Relaxed structures: P-3m1 Li2CeP2(0001) on R-3m NaYS2(0001)

2 cells of Li2CeP2(0001) on 2 of NaYS2(0001), with [11-20] along [11-20]; the film is strained by −4.4% and −4.4% in the plane and +2.9% along its normal. The learned potential PET-MAD placed the film on the substrate, for up to three pairs of terminations. DFT then relaxed up to 6 Å on each side of the interface, with the rest of the substrate held and the rest of the film rigid, and the same atoms of each slab alone.

The interface (8 Ce, 16 Li, 6 Na, 16 P, 12 S and 6 Y atoms), relaxed in r2SCAN+rVV10:
64
Lattice="-1.9793 3.4283 0 -5.9381 -3.4283 0 0 0 60.48" pbc="T T F"
Na -3.988 -0.017 7.46
S -1.995 -1.152 8.809
S -5.93 -1.136 8.87
Y -1.961 1.151 10.321
Y -3.981 -2.298 10.388
S -3.938 0.014 11.863
S -0.023 -0.012 11.865
Na -5.938 -1.143 13.64
Na -1.979 -1.143 13.64
S -3.959 -2.286 15.403
S -1.979 1.143 15.403
Y -3.959 0 16.918
Y 0 0 16.918
S -5.938 -1.143 18.433
S -1.979 -1.143 18.433
Na -3.959 -2.286 20.196
Na -1.979 1.143 20.196
S -7.907 0.001 21.954
S -3.97 -0.012 21.962
Y -5.953 -1.158 23.484
Y -3.944 2.289 23.456
S -1.978 1.138 24.947
S -5.94 1.135 24.992
Na -3.917 0.015 26.473
Li -1.768 1.252 27.407
Li -6.238 0.958 27.486
P -3.967 2.269 28.471
P -5.921 -1.145 28.616
Ce -3.94 -0.002 30.151
Ce -1.996 3.407 30.197
P -5.937 1.131 31.785
P -1.982 1.129 31.818
Li -5.938 -1.155 32.798
Li -3.959 2.273 32.798
Li -5.937 1.133 34.388
Li -1.979 1.133 34.388
P -5.939 -1.152 35.39
P -3.96 2.277 35.39
Ce -3.96 -0.011 37.004
Ce -1.981 3.417 37.004
P -5.938 1.13 38.617
P -1.979 1.13 38.617
Li -5.938 -1.155 39.617
Li -3.959 2.273 39.617
Li -5.937 1.133 41.208
Li -1.979 1.133 41.208
P -5.939 -1.152 42.209
P -3.96 2.277 42.209
Ce -3.96 -0.011 43.823
Ce -1.981 3.417 43.823
P -5.938 1.13 45.436
P -1.979 1.13 45.436
Li -5.938 -1.155 46.436
Li -3.959 2.273 46.436
Li -5.937 1.133 48.027
Li -1.979 1.133 48.027
P -5.938 -1.152 48.994
P -3.958 2.276 48.994
Ce -3.956 -0.009 50.599
Ce -1.977 3.419 50.599
P -5.936 1.129 52.227
P -1.978 1.129 52.227
Li -5.939 -1.157 53.133
Li -3.959 2.271 53.133

The strained slab of P-3m1 Li2CeP2(0001) alone (8 Ce, 16 Li and 16 P atoms), relaxed in r2SCAN+rVV10:
40
Lattice="-1.9793 3.4283 0 -5.9381 -3.4283 0 0 0 40.32" pbc="T T F"
Li -5.94 1.122 7.381
Li -1.981 1.122 7.381
P -5.939 -1.163 8.304
P -3.96 2.265 8.304
Ce -3.962 -0.022 9.932
Ce -1.982 3.407 9.932
P -5.942 1.12 11.556
P -1.984 1.12 11.556
Li -5.942 -1.166 12.545
Li -3.963 2.262 12.545
Li -5.941 1.123 14.136
Li -1.982 1.123 14.136
P -5.943 -1.162 15.137
P -3.964 2.266 15.137
Ce -3.964 -0.022 16.751
Ce -1.985 3.406 16.751
P -5.942 1.119 18.364
P -1.983 1.119 18.364
Li -5.942 -1.166 19.364
Li -3.963 2.262 19.364
Li -5.941 1.123 20.955
Li -1.982 1.123 20.955
P -5.943 -1.162 21.956
P -3.964 2.266 21.956
Ce -3.964 -0.022 23.57
Ce -1.985 3.406 23.57
P -5.942 1.119 25.183
P -1.983 1.119 25.183
Li -5.942 -1.166 26.183
Li -3.963 2.262 26.183
Li -5.941 1.123 27.774
Li -1.982 1.123 27.774
P -5.942 -1.163 28.741
P -3.962 2.266 28.741
Ce -3.96 -0.02 30.346
Ce -1.981 3.409 30.346
P -5.94 1.119 31.974
P -1.982 1.119 31.974
Li -5.943 -1.167 32.88
Li -3.963 2.261 32.88
